Relaxed structures from a DFT study of interstitial H in amorphous InGaZnO4 of low density (5.24 g/cm³)

They can include metastable forms and reference structures, such as a clean host or a free molecule. Learned potentials proposed many of the starting structures, and made any amorphous part.

A periodic cell (24 Ga, 24 In, 96 O and 24 Zn atoms), relaxed in r2SCAN:
168
Lattice="13.4749 0 0 0 13.4749 0 0 0 13.4749" pbc="T T T"
O 8.269 3.599 0.121
In 7.095 5.459 0.15
O 9.416 12.239 0.198
O 2.905 5.419 0.415
Zn 12.105 5.852 0.394
O 5.585 7.276 0.448
O 10.842 1.347 0.499
O 1.062 8.733 0.473
O 10.549 6.83 0.705
O 13.352 0.191 0.784
Zn 10.499 8.72 0.885
O 11.668 3.989 0.97
O 2.862 0.502 1.067
In 1.407 6.841 1.168
O 8.773 9.447 1.38
Zn 0.231 10.171 1.393
In 9.668 2.848 1.525
Ga 1.296 13.145 1.782
O 1.449 3.739 1.888
Zn 8.886 12.859 1.939
Zn 11.826 0.667 2.03
O 7.737 5.988 1.995
O 11.984 9.437 2.044
Zn 9.64 5.964 2.182
O 13.098 6.298 2.221
O 1.41 11.392 2.238
Zn 5.179 6.963 2.275
O 7.239 11.75 2.344
O 5.269 5.015 2.446
O 9.082 1.122 2.565
In 13.027 3.968 2.632
O 2.928 6.879 2.574
In 3.281 4.526 2.715
Ga 3.412 0.966 2.866
Ga 8.329 10.312 2.886
O 9.58 4.13 3.146
O 12.033 2.117 3.341
O 12.467 12.778 3.331
In 11.958 7.739 3.419
O 1.782 0.307 3.457
O 3.677 2.627 3.519
In 7.122 4.664 3.478
O 9.652 11.553 3.464
O 4.912 0.2 3.611
In 11.69 10.91 3.614
Ga 6.192 12.388 3.687
O 10.145 6.881 3.788
O 6.777 2.744 3.927
O 5.022 7.557 4.121
Zn 8.219 1.56 4.207
Ga 3.217 7.145 4.361
O 8.029 9.314 4.415
O 0.173 10.146 4.442
O 5.521 10.838 4.436
In 1.356 11.868 4.363
Zn 5.176 2.094 4.635
O 13.02 4.294 4.663
O 2.889 5.347 4.747
O 11.112 9.329 4.721
In 10.858 3.354 4.785
O 7.435 13.198 4.96
In 12.389 0.505 5.062
O 7.721 5.717 5.193
O 13.007 7.308 5.232
In 6.182 8.805 5.241
Zn 9.196 12.23 5.319
Ga 9.463 6.3 5.427
O 2.307 8.275 5.42
O 9.303 2.289 5.579
Ga 0.535 8.803 5.607
Ga 9.527 9.302 5.58
O 10.797 5.147 5.935
Ga 12.57 5.654 5.871
Ga 4.537 11.199 5.926
O 2.83 11.735 5.851
O 0.446 12.917 5.984
O 10.731 13.119 5.999
O 12.11 2.15 6.277
Zn 0.28 3.124 6.314
Ga 3.166 4.568 6.357
O 5.421 1.488 6.513
O 4.989 4.343 6.541
O 9.606 7.779 6.532
Ga 6.689 0.161 6.643
O 4.651 9.501 6.622
O 2.231 2.966 6.69
O 9.206 10.749 6.663
O 5.693 12.133 7.035
In 6.736 5.569 7.073
O 6.739 7.777 7.061
In 10.04 1.241 7.173
Zn 2.851 8.858 7.203
O 13.402 4.834 7.251
O 0.905 9.322 7.354
In 1.844 12.646 7.488
O 8.108 0.385 7.749
Ga 5.548 2.929 7.662
O 7.239 3.488 7.816
O 2.648 5.569 7.854
O 8.656 5.743 8.017
Zn 8.604 7.65 8.163
Zn 5.527 8.664 8.252
Zn 10.002 10.992 8.337
Ga 2.602 2.397 8.445
O 10.145 2.912 8.562
Ga 8.74 4.076 8.73
Ga 1.015 5.038 8.671
O 2.3 0.665 8.849
O 3.491 11.623 8.765
Ga 5.309 11.764 8.813
O 3.634 8.295 8.859
O 4.309 2.905 9.065
O 5.859 5.861 9.05
In 0.058 9.938 9.053
O 10.301 0.214 9.167
O 0.665 11.943 9.184
In 3.91 6.305 9.349
O 1.409 3.384 9.44
O 6.003 10.142 9.387
O 11.623 10.832 9.365
Zn 12.263 12.843 9.517
Ga 8.296 13.259 9.521
O 12.67 1.27 9.639
O 6.353 12.98 9.678
Ga 10.971 1.889 9.838
O 0.431 6.304 9.789
O 8.682 8.632 9.763
O 8.774 11.48 9.773
Ga 7.644 10.11 10.209
In 2.48 12.381 10.437
O 8.271 4.301 10.486
Zn 0.589 2.064 10.626
Zn 6.967 5.769 10.613
Zn 3.656 9.108 10.685
O 13.319 9.148 10.937
O 3.039 5.314 10.999
Zn 5.693 0.488 11.118
O 8.325 0.615 11.229
In 4.49 3.52 11.165
O 4.995 7.836 11.196
Ga 1.258 6.349 11.342
O 2.491 10.457 11.346
O 6.055 2.245 11.572
O 10.458 2.276 11.554
Zn 9.133 8.065 11.601
In 11.749 10.447 11.551
O 11.804 12.65 11.633
In 8.105 2.698 11.725
O 3.995 13.294 11.656
O 1.337 0.135 11.816
O 2.289 7.786 11.813
O 7.402 9.868 12.021
O 5.653 5.028 12.098
O 7.8 6.816 12.079
Ga 1.234 9.4 12.224
O 0.139 2.828 12.299
In 10.058 0.201 12.368
O 3.04 2.612 12.376
O 10.287 9.359 12.44
Zn 6.409 8.313 12.484
In 4.105 6.512 12.587
Ga 2.916 0.82 12.727
Ga 13.37 12.796 12.66
Zn 11.862 2.726 12.932
O 0.38 5.787 12.905
O 13.443 10.952 12.927
In 1.586 3.882 13.27
Zn 8.633 10.584 13.273

A periodic cell (24 Ga, 1 H, 24 In, 96 O and 24 Zn atoms, charge +1), relaxed in r2SCAN:
169
Lattice="13.4749 0 0 0 13.4749 0 0 0 13.4749" pbc="T T T"
O 8.497 3.59 0.094
O 9.463 12.192 0.245
O 2.674 5.543 0.271
Zn 11.824 5.983 0.258
H 5.26 4.541 0.401
O 5.312 7.609 0.427
O 10.928 1.316 0.504
O 10.158 6.82 0.522
O 1.238 8.807 0.501
O 11.578 4.124 0.813
O 13.322 0.031 0.906
Zn 10.436 8.698 0.89
In 1.236 6.857 1.109
O 2.834 0.466 1.167
O 8.739 9.479 1.357
Zn 0.215 10.13 1.379
In 9.832 2.845 1.623
O 1.349 3.793 1.767
O 7.506 6.08 1.918
Zn 8.844 12.884 1.928
Ga 1.312 13.076 1.878
O 11.951 9.434 1.992
Zn 11.874 0.681 2.131
O 12.881 6.375 2.127
Zn 5.483 6.843 2.144
Zn 9.468 6.004 2.164
O 1.321 11.329 2.333
O 5.146 4.907 2.396
O 7.214 11.773 2.357
O 8.871 1.175 2.458
In 12.936 4.142 2.497
O 2.578 6.665 2.649
In 3.129 4.522 2.784
Ga 8.309 10.338 2.869
Ga 3.377 0.934 2.961
O 11.685 2.431 2.972
O 9.326 4.205 3.124
In 7.081 4.581 3.397
In 11.958 7.774 3.462
O 9.625 11.585 3.503
O 1.782 0.195 3.575
O 3.557 2.614 3.594
In 11.665 10.912 3.553
O 12.311 12.872 3.585
O 4.918 0.227 3.664
O 10.136 6.891 3.689
Ga 6.171 12.39 3.712
O 5.006 7.523 3.948
Zn 8.13 1.532 4.164
O 6.733 2.78 4.206
Ga 3.22 7.115 4.282
O 8.027 9.245 4.323
O 5.532 10.825 4.442
O 0.12 10.078 4.458
In 1.381 11.748 4.467
O 13.079 4.258 4.578
Zn 5.064 2.131 4.714
O 11.073 9.334 4.663
In 10.971 3.214 4.797
O 2.957 5.343 4.84
O 7.42 13.165 5.029
O 7.749 5.636 5.144
In 6.162 8.747 5.119
Ga 9.5 6.183 5.265
O 12.978 7.252 5.257
O 9.525 1.908 5.426
O 2.321 8.272 5.354
Zn 9.119 12.102 5.383
Ga 9.489 9.185 5.518
In 12.275 0.113 5.555
Ga 0.541 8.73 5.613
Ga 12.613 5.557 5.849
O 10.813 5.032 5.86
O 2.897 11.712 5.907
Ga 4.581 11.1 5.968
O 12.306 2.047 6.115
Zn 0.453 3.061 6.191
O 0.438 12.588 6.208
O 9.726 7.624 6.416
Ga 3.21 4.593 6.452
O 10.591 12.825 6.54
O 5.357 1.47 6.57
O 5.029 4.372 6.642
O 4.695 9.38 6.583
O 9.134 10.578 6.649
Ga 6.593 0.126 6.67
O 2.351 2.936 6.741
O 6.91 7.804 6.879
In 6.787 5.604 7.011
O 5.685 12.068 7.102
O 0.006 4.724 7.202
Zn 2.888 8.729 7.151
In 9.759 1.189 7.298
O 0.93 9.234 7.359
In 1.968 12.561 7.605
Ga 5.603 2.922 7.687
O 7.316 3.505 7.721
O 7.902 0.422 7.909
O 2.652 5.571 7.942
Zn 8.721 7.729 8.001
Zn 10.134 11.292 8.136
Zn 5.625 8.452 8.208
O 8.553 5.808 8.384
Ga 2.697 2.388 8.513
O 10.122 2.894 8.569
Ga 1.009 5.013 8.699
Ga 8.701 4.029 8.816
O 3.637 8.286 8.822
O 2.289 0.661 8.931
O 5.913 6.278 8.878
O 3.529 11.6 8.87
Ga 5.351 11.642 8.875
In 0.094 9.89 9.038
O 4.423 2.823 9.127
O 10.192 0.208 9.246
O 6.045 9.995 9.328
O 0.75 11.865 9.315
In 3.942 6.325 9.418
O 11.695 10.84 9.364
O 1.475 3.385 9.484
O 12.661 1.218 9.607
O 8.828 11.396 9.64
Zn 12.388 12.792 9.592
Ga 8.252 13.16 9.642
O 0.251 6.31 9.665
O 8.624 8.451 9.738
Ga 10.965 1.834 9.836
O 6.36 12.774 9.887
Zn 7.395 6.137 10.127
Ga 7.711 10.024 10.097
O 8.052 4.228 10.528
In 2.536 12.421 10.537
Zn 0.592 2.042 10.58
Zn 3.686 9.134 10.583
O 3.54 5.166 11.03
O 13.388 8.962 10.957
Ga 0.573 7.016 11.243
O 4.961 7.806 11.151
Zn 5.727 0.402 11.252
In 4.604 3.448 11.303
O 8.313 0.508 11.352
O 2.627 10.493 11.407
O 10.438 2.25 11.533
In 11.796 10.416 11.528
O 2.211 7.78 11.649
Zn 9.12 8.126 11.643
O 6.11 2.167 11.706
O 11.834 12.625 11.661
In 8.163 2.607 11.772
O 3.99 13.329 11.786
O 1.324 0.166 11.898
O 7.742 6.828 11.925
O 7.518 9.771 11.941
O 0.084 2.91 12.2
Ga 1.387 9.477 12.274
In 10.101 0.17 12.433
O 10.357 9.343 12.438
O 3.047 2.625 12.477
Zn 6.314 8.367 12.469
In 3.999 6.606 12.598
Ga 13.379 12.779 12.713
Ga 2.891 0.853 12.839
O 0.03 6.165 12.794
O 0.028 10.91 12.848
Zn 11.821 2.777 12.895
O 5.551 4.792 12.968
In 1.532 3.975 13.115
Zn 8.616 10.6 13.242
In 7.557 5.444 13.43

A periodic cell (24 Ga, 1 H, 24 In, 96 O and 24 Zn atoms, charge +1), relaxed in HSE06:
169
Lattice="13.4749 0 0 0 13.4749 0 0 0 13.4749" pbc="T T T"
O 8.489 3.584 0.05
O 2.541 5.552 0.176
O 9.392 12.231 0.223
Zn 11.75 6.004 0.251
O 5.193 7.621 0.386
O 10.929 1.344 0.509
H 5.216 4.538 0.462
O 10.111 6.894 0.493
O 1.33 8.823 0.522
O 11.585 4.142 0.8
Zn 10.454 8.765 0.874
O 13.298 13.469 0.956
In 1.18 6.866 1.076
O 2.816 0.449 1.218
O 8.746 9.514 1.359
Zn 0.26 10.112 1.394
In 9.818 2.879 1.612
O 1.355 3.745 1.824
O 7.403 6.126 1.859
Zn 8.814 12.905 1.926
Ga 1.289 13.069 1.932
O 11.979 9.443 2.007
Zn 9.363 6.099 2.116
O 12.859 6.372 2.136
Zn 5.427 6.851 2.099
Zn 11.839 0.711 2.169
O 5.096 4.904 2.394
O 1.321 11.326 2.389
O 7.209 11.788 2.376
O 8.959 1.179 2.495
In 12.928 4.175 2.486
O 2.504 6.603 2.64
In 3.11 4.501 2.864
Ga 8.311 10.354 2.873
Ga 3.364 0.922 3.001
O 11.659 2.497 2.975
O 9.194 4.281 2.977
In 7.05 4.596 3.355
In 11.922 7.768 3.447
O 9.632 11.58 3.502
O 1.774 0.183 3.622
O 3.547 2.597 3.634
In 11.672 10.918 3.562
O 12.275 12.886 3.623
O 4.914 0.221 3.677
O 10.103 6.9 3.659
Ga 6.174 12.398 3.734
O 4.958 7.571 3.895
O 6.733 2.78 4.142
Zn 8.176 1.588 4.175
Ga 3.183 7.136 4.236
O 8.011 9.26 4.321
O 0.091 10.13 4.524
O 5.537 10.834 4.456
In 1.407 11.738 4.513
O 13.14 4.26 4.563
O 11.056 9.328 4.629
Zn 5.095 2.111 4.709
In 11.101 3.155 4.874
O 2.986 5.376 4.867
O 7.428 13.176 5.044
O 7.749 5.609 5.122
In 6.145 8.734 5.085
Ga 9.499 6.154 5.223
O 12.965 7.264 5.224
O 2.288 8.281 5.322
Zn 9.13 12.092 5.378
O 9.558 1.964 5.461
Ga 9.483 9.166 5.501
In 12.312 0.071 5.604
Ga 0.515 8.739 5.614
O 10.851 5.026 5.78
Ga 12.646 5.567 5.813
O 2.916 11.712 5.941
Ga 4.593 11.087 5.984
O 12.43 2.012 6.093
Zn 0.54 3.088 6.16
O 0.475 12.576 6.257
O 9.72 7.598 6.38
Ga 3.248 4.631 6.478
O 10.592 12.85 6.536
O 5.382 1.481 6.577
O 4.687 9.356 6.551
O 9.183 10.566 6.637
Ga 6.589 0.117 6.678
O 5.055 4.396 6.669
O 2.412 2.966 6.751
O 6.912 7.795 6.833
In 6.817 5.605 6.996
Zn 2.877 8.683 7.128
O 5.679 12.067 7.119
O 0.047 4.752 7.166
In 9.715 1.169 7.302
O 0.906 9.174 7.374
In 2.016 12.586 7.634
Ga 5.618 2.93 7.694
O 7.331 3.499 7.712
O 7.888 0.4 7.925
O 2.678 5.611 7.956
Zn 8.751 7.709 7.99
Zn 10.143 11.292 8.144
Zn 5.638 8.455 8.172
O 8.585 5.79 8.352
Ga 2.726 2.401 8.518
O 10.133 2.872 8.546
Ga 1.022 5.062 8.675
Ga 8.723 4.018 8.789
O 3.655 8.265 8.79
O 2.314 0.681 8.938
O 5.962 6.291 8.858
O 3.559 11.626 8.906
Ga 5.378 11.635 8.896
In 0.099 9.921 9.016
O 4.446 2.825 9.133
O 10.18 0.198 9.234
O 6.085 9.986 9.297
O 0.787 11.869 9.319
O 1.493 3.427 9.443
In 4.01 6.323 9.421
O 11.721 10.867 9.364
O 12.653 1.229 9.619
O 8.832 11.371 9.643
Zn 12.451 12.8 9.633
O 0.188 6.279 9.671
O 8.642 8.409 9.748
Ga 8.262 13.136 9.659
Ga 10.947 1.811 9.824
O 6.383 12.755 9.917
Zn 7.441 6.128 10.112
Ga 7.732 9.985 10.097
Zn 0.523 2.19 10.524
O 8.093 4.212 10.501
Zn 3.634 9.097 10.554
In 2.557 12.4 10.573
O 13.383 9.002 10.919
O 3.605 5.139 11.004
O 4.913 7.767 11.122
Ga 0.503 7.05 11.216
Zn 5.753 0.375 11.295
O 8.35 0.514 11.35
In 4.616 3.42 11.33
O 2.623 10.473 11.408
O 10.457 2.243 11.522
In 11.801 10.414 11.515
O 2.166 7.776 11.606
O 6.136 2.16 11.682
In 8.182 2.601 11.742
Zn 9.106 8.099 11.694
O 11.851 12.618 11.691
O 4.027 13.276 11.827
O 7.708 6.795 11.936
O 7.505 9.728 11.936
O 1.371 0.059 11.987
O 0.11 2.912 12.224
Ga 1.386 9.466 12.28
Zn 6.263 8.329 12.442
O 10.342 9.386 12.418
In 10.122 0.181 12.45
O 3.095 2.548 12.517
In 3.922 6.595 12.57
O 13.369 6.384 12.796
Ga 13.386 12.737 12.765
Ga 2.92 0.772 12.884
Zn 11.821 2.795 12.89
O 0.006 10.869 12.871
O 5.497 4.754 13.019
In 1.598 3.827 13.212
Zn 8.581 10.61 13.234
In 7.495 5.396 13.415

A periodic cell (24 Ga, 1 H, 24 In, 96 O and 24 Zn atoms, charge +1), relaxed in r2SCAN:
169
Lattice="13.4749 0 0 0 13.4749 0 0 0 13.4749" pbc="T T T"
O 8.32 3.624 0.095
In 7.13 5.441 0.156
O 9.433 12.227 0.198
O 2.797 5.503 0.367
O 5.563 7.207 0.449
O 10.861 1.369 0.462
Zn 12.029 5.905 0.528
O 1.297 8.897 0.541
O 13.349 0.208 0.754
Zn 10.514 8.853 0.915
O 2.902 0.393 1.004
O 11.62 4.021 0.975
In 1.355 6.948 1.123
O 10.684 6.989 1.299
O 8.737 9.447 1.371
Zn 0.277 10.217 1.438
In 9.689 2.861 1.518
O 1.447 3.699 1.771
Ga 1.268 13.197 1.787
Zn 11.792 0.668 2.013
O 12.056 9.495 2.011
Zn 8.918 12.833 1.954
O 7.573 6.018 2.082
O 13.175 6.244 2.249
Zn 5.458 6.848 2.315
O 1.437 11.455 2.271
O 7.26 11.723 2.352
O 5.218 4.882 2.486
Zn 9.447 6.032 2.453
O 9.146 1.104 2.551
In 13.062 3.962 2.607
In 3.155 4.68 2.588
O 2.831 6.854 2.574
Ga 3.513 0.816 2.734
H 4.827 2.862 2.771
Ga 8.361 10.29 2.91
O 3.958 2.59 3.144
O 9.424 4.086 3.168
O 12.004 2.14 3.307
In 11.827 7.628 3.324
O 12.498 12.796 3.298
O 1.862 0.393 3.426
O 9.678 11.547 3.456
O 4.934 0.123 3.642
In 7.118 4.553 3.555
In 11.731 10.906 3.62
Ga 6.235 12.303 3.726
O 6.699 2.586 3.779
O 10.125 6.724 4.074
O 5.042 7.49 4.097
Zn 8.254 1.518 4.181
Ga 3.222 7.119 4.328
O 8.031 9.289 4.428
O 5.505 10.783 4.446
In 1.379 11.911 4.367
O 11.036 9.26 4.547
O 0.156 10.216 4.525
O 12.976 4.289 4.639
Zn 5.289 1.827 4.738
O 2.905 5.299 4.718
In 10.845 3.367 4.784
In 12.396 0.533 5.021
O 7.457 13.147 4.975
O 7.691 5.623 5.245
O 12.954 7.308 5.171
In 6.174 8.765 5.227
Zn 9.246 12.157 5.338
O 2.288 8.24 5.383
O 9.273 2.293 5.57
Ga 0.507 8.77 5.57
Ga 9.554 9.202 5.568
Ga 9.438 6.161 5.742
O 2.855 11.777 5.843
Ga 12.572 5.661 5.861
Ga 4.521 11.135 5.948
O 10.751 13.128 5.945
O 0.482 12.995 5.95
O 10.845 5.033 6.096
O 12.099 2.146 6.271
Zn 0.259 3.133 6.346
Ga 3.15 4.547 6.351
O 4.969 4.24 6.529
O 5.443 1.36 6.582
O 9.663 7.775 6.645
O 4.616 9.426 6.603
Ga 6.744 0.042 6.688
O 2.231 2.932 6.668
O 9.322 10.678 6.658
O 6.742 7.753 7.044
O 5.754 12.008 7.037
In 10.066 1.22 7.142
In 6.657 5.525 7.079
O 0.03 4.879 7.208
Zn 2.823 8.723 7.19
O 0.889 9.231 7.353
In 1.822 12.641 7.48
Ga 5.537 2.852 7.684
O 8.164 0.337 7.752
O 7.206 3.464 7.846
O 2.69 5.575 7.845
O 8.695 5.692 7.836
Zn 8.531 7.609 8.181
Zn 5.519 8.629 8.238
Ga 2.582 2.398 8.441
Zn 10.01 10.799 8.398
O 10.128 2.857 8.547
Ga 8.751 4.059 8.673
Ga 1.047 5.101 8.692
O 3.49 11.675 8.726
Ga 5.307 11.743 8.82
O 2.205 0.675 8.855
O 3.633 8.267 8.861
O 5.912 5.935 9.048
O 4.308 2.801 9.064
In 0.094 9.836 9.078
O 10.352 0.156 9.161
O 0.644 11.873 9.183
O 1.399 3.422 9.415
In 3.926 6.284 9.379
O 5.945 10.104 9.421
O 11.652 10.663 9.45
Zn 12.268 12.798 9.524
Ga 8.359 13.213 9.519
O 12.679 1.238 9.66
O 0.402 6.451 9.667
O 8.656 8.633 9.744
O 6.393 12.937 9.662
Ga 10.979 1.854 9.822
O 8.784 11.423 9.778
Ga 7.6 10.097 10.211
O 8.328 4.349 10.431
In 2.488 12.452 10.394
Zn 0.579 2.102 10.594
Zn 6.976 5.767 10.648
Zn 3.718 9.123 10.655
O 3.258 5.176 10.971
O 13.441 8.954 11.033
Zn 5.738 0.5 11.065
O 8.361 0.607 11.202
In 4.548 3.501 11.166
O 5.021 7.84 11.213
Ga 0.677 7.027 11.307
O 2.587 10.524 11.299
O 6.127 2.246 11.537
O 10.457 2.288 11.526
Zn 9.106 8.119 11.582
In 11.813 10.395 11.597
O 11.808 12.611 11.638
O 4.009 13.366 11.591
In 8.168 2.73 11.676
O 1.338 0.193 11.788
O 2.289 7.813 11.777
O 7.434 9.813 12.029
O 5.737 5.011 12.126
O 7.861 6.814 12.12
O 0.09 2.991 12.207
Ga 1.415 9.54 12.3
In 10.071 0.195 12.364
O 3.059 2.647 12.415
In 4.076 6.484 12.527
Zn 6.411 8.271 12.536
O 10.36 9.284 12.456
Ga 13.388 12.827 12.622
Ga 2.929 0.857 12.692
O 0.059 10.969 12.848
Zn 11.843 2.786 12.906
O 0.149 6.128 12.854
In 1.572 4.02 13.096
Zn 8.574 10.616 13.295

A periodic cell (24 Ga, 1 H, 24 In, 96 O and 24 Zn atoms, charge +1), relaxed in HSE06:
169
Lattice="13.4749 0 0 0 13.4749 0 0 0 13.4749" pbc="T T T"
O 8.345 3.627 0.081
In 7.163 5.442 0.129
O 9.39 12.251 0.175
O 2.766 5.507 0.338
O 5.563 7.179 0.434
O 10.887 1.369 0.47
Zn 11.996 5.924 0.517
O 1.352 8.887 0.523
O 13.382 0.151 0.776
Zn 10.522 8.87 0.907
O 2.925 0.358 1.019
O 11.613 4.036 0.966
In 1.327 6.937 1.094
O 10.663 7.007 1.313
O 8.752 9.476 1.374
Zn 0.309 10.184 1.42
In 9.695 2.853 1.514
O 1.45 3.711 1.811
Ga 1.306 13.146 1.801
Zn 8.885 12.842 1.939
Zn 11.855 0.686 2.016
O 12.079 9.496 2.008
O 7.557 5.978 2.065
O 13.156 6.248 2.238
Zn 5.464 6.832 2.303
O 1.429 11.419 2.323
O 7.248 11.717 2.368
O 9.075 1.123 2.506
O 5.184 4.887 2.548
Zn 9.434 6.019 2.455
In 13.043 3.987 2.594
In 3.135 4.69 2.647
O 2.766 6.826 2.576
Ga 3.522 0.806 2.742
H 4.807 2.876 2.787
Ga 8.37 10.302 2.917
O 3.945 2.583 3.149
O 9.424 4.071 3.159
O 11.996 2.171 3.287
In 11.807 7.621 3.308
O 12.482 12.799 3.339
O 1.882 0.359 3.43
O 9.683 11.563 3.45
O 4.944 0.125 3.644
In 7.108 4.55 3.557
In 11.732 10.899 3.601
Ga 6.237 12.304 3.743
O 6.683 2.604 3.804
O 10.127 6.703 4.068
O 5.01 7.549 4.053
Zn 8.244 1.535 4.163
Ga 3.204 7.149 4.306
O 8.011 9.302 4.426
In 1.368 11.907 4.403
O 10.985 9.254 4.475
O 5.494 10.8 4.469
O 12.971 4.309 4.617
O 0.112 10.248 4.597
Zn 5.276 1.821 4.741
O 2.917 5.333 4.745
In 10.856 3.358 4.774
O 7.457 13.15 4.988
In 12.384 0.507 5.06
O 7.693 5.602 5.243
O 12.925 7.323 5.161
In 6.151 8.779 5.211
Zn 9.26 12.159 5.336
O 2.265 8.253 5.371
O 9.297 2.272 5.547
Ga 9.545 9.192 5.546
Ga 0.487 8.769 5.582
Ga 9.438 6.15 5.727
Ga 12.557 5.67 5.841
O 2.846 11.778 5.869
Ga 4.513 11.143 5.971
O 0.504 13.024 5.967
O 10.747 13.135 5.992
O 10.842 5.022 6.079
O 12.115 2.152 6.241
Zn 0.269 3.156 6.313
Ga 3.152 4.575 6.372
O 5.458 1.381 6.59
O 4.966 4.278 6.567
O 9.665 7.767 6.618
O 4.606 9.428 6.598
O 9.354 10.666 6.637
Ga 6.744 0.053 6.694
O 2.247 2.955 6.674
O 6.739 7.757 7.005
O 5.74 12.033 7.05
In 10.042 1.231 7.145
In 6.672 5.536 7.077
O 0.043 4.901 7.173
Zn 2.814 8.701 7.187
O 0.869 9.174 7.376
In 1.841 12.675 7.492
Ga 5.539 2.871 7.688
O 8.153 0.352 7.769
O 7.204 3.484 7.848
O 8.7 5.694 7.837
O 2.678 5.595 7.863
Zn 8.543 7.614 8.158
Zn 5.523 8.623 8.223
Ga 2.593 2.414 8.444
Zn 10.022 10.815 8.383
O 10.124 2.856 8.544
Ga 8.753 4.065 8.67
Ga 1.024 5.121 8.675
O 3.509 11.701 8.741
O 3.65 8.231 8.846
Ga 5.324 11.745 8.834
O 2.226 0.691 8.856
O 5.937 5.979 9.037
O 4.317 2.814 9.071
In 0.089 9.87 9.06
O 10.355 0.167 9.157
O 0.659 11.886 9.168
O 1.399 3.445 9.391
In 3.953 6.257 9.374
O 5.975 10.102 9.39
O 11.665 10.688 9.448
Zn 12.278 12.816 9.539
Ga 8.367 13.214 9.529
O 12.668 1.257 9.689
O 0.306 6.393 9.69
O 8.668 8.633 9.727
O 6.413 12.919 9.693
Ga 10.962 1.855 9.824
O 8.789 11.424 9.757
Ga 7.615 10.095 10.196
O 8.328 4.325 10.429
In 2.501 12.438 10.402
Zn 0.535 2.198 10.576
Zn 6.984 5.752 10.644
Zn 3.678 9.076 10.641
O 3.316 5.147 10.96
O 13.435 8.973 10.995
Zn 5.757 0.464 11.111
O 8.4 0.618 11.205
In 4.573 3.472 11.186
O 4.998 7.821 11.227
Ga 0.629 7.032 11.291
O 2.581 10.509 11.285
O 6.143 2.223 11.549
O 10.47 2.293 11.531
Zn 9.118 8.124 11.562
In 11.82 10.39 11.583
O 4.025 13.328 11.609
In 8.174 2.722 11.681
O 2.258 7.794 11.725
O 11.818 12.602 11.658
O 1.368 0.131 11.822
O 7.444 9.8 12.01
O 5.76 4.988 12.132
O 7.872 6.815 12.111
O 0.122 2.995 12.247
Ga 1.413 9.52 12.278
In 10.094 0.203 12.379
O 3.098 2.604 12.446
O 10.38 9.284 12.443
In 4.081 6.454 12.521
Zn 6.403 8.259 12.518
Ga 13.404 12.793 12.635
Ga 2.945 0.81 12.705
O 0.052 10.936 12.845
Zn 11.843 2.812 12.902
O 0.088 6.213 12.856
In 1.628 3.944 13.158
Zn 8.55 10.624 13.296
